Relaxed crystal structures

KTe3O6F (R-3), relaxed in r2SCAN+rVV10:
{"group": "R-3", "cell": {"a": 9.418, "c": 13.741}, "sites": [["K", "6c", 0, 0, 0.1509], ["Te", "18f", 0.0184, 0.2645, 0.6274], ["O", "18f", 0.0349, 0.4753, 0.6199], ["O", "18f", 0.0361, 0.5705, 0.9184], ["F", "6c", 0, 0, 0.3428]]}

KTe3O6F (R-3), relaxed in r2SCAN:
{"group": "R-3", "cell": {"a": 9.461, "c": 14.123}, "sites": [["K", "6c", 0, 0, 0.1541], ["Te", "18f", 0.018, 0.2649, 0.6291], ["O", "18f", 0.0343, 0.4749, 0.6213], ["O", "18f", 0.0363, 0.5704, 0.9204], ["F", "6c", 0, 0, 0.3432]]}

Cs2Te5 (Cmcm), relaxed in r2SCAN+rVV10:
{"group": "Cmcm", "cell": {"a": 9.37, "b": 12.266, "c": 10.166}, "sites": [["Cs", "4c", 0, 0.0689, 0.25], ["Cs", "4c", 0, 0.711, 0.25], ["Te", "4c", 0, 0.3881, 0.25], ["Te", "16h", 0.2317, 0.3915, 0.0386]]}

Rb2ZrTe3 (P21/c), relaxed in r2SCAN+rVV10:
{"group": "P2_1/c", "cell": {"a": 9.951, "b": 14.031, "c": 6.978, "beta": 110.76}, "sites": [["Rb", "4e", 0.0955, 0.1289, 0.1327], ["Rb", "4e", 0.346, 0.0578, 0.6897], ["Zr", "4e", 0.2929, 0.7461, 0.3072], ["Te", "4e", 0.0865, 0.647, -0.032], ["Te", "4e", 0.2746, 0.5848, 0.5714], ["Te", "4e", 0.4775, 0.1808, 0.3074]]}

Rb2Te5 (C2/m), relaxed in r2SCAN+rVV10:
{"group": "C2/m", "cell": {"a": 11.613, "b": 9.101, "c": 5.776, "beta": 116.96}, "sites": [["Rb", "4i", 0.3169, 0, 0.6438], ["Te", "2a", 0, 0, 0], ["Te", "8j", 0.093, 0.2415, 0.7596]]}

Cs3AlTe3 (P21/c), relaxed in r2SCAN+rVV10:
{"group": "P2_1/c", "cell": {"a": 9.04, "b": 14.28, "c": 11.875, "beta": 125.96}, "sites": [["Cs", "4e", 0.1239, 0.1232, 0.4896], ["Cs", "4e", 0.1445, 0.0825, 0.8861], ["Cs", "4e", 0.3795, 0.6853, 0.5879], ["Al", "4e", 0.4304, 0.0602, 0.3401], ["Te", "4e", 0.1405, 0.1659, 0.1925], ["Te", "4e", 0.3595, 0.6099, 0.8887], ["Te", "4e", 0.3865, 0.5634, 0.2656]]}

Rb2Te (Fm-3m), relaxed in r2SCAN+rVV10:
{"group": "Fm-3m", "cell": {"a": 8.476}, "sites": [["Rb", "8c", 0.25, 0.25, 0.25], ["Te", "4a", 0, 0, 0]]}
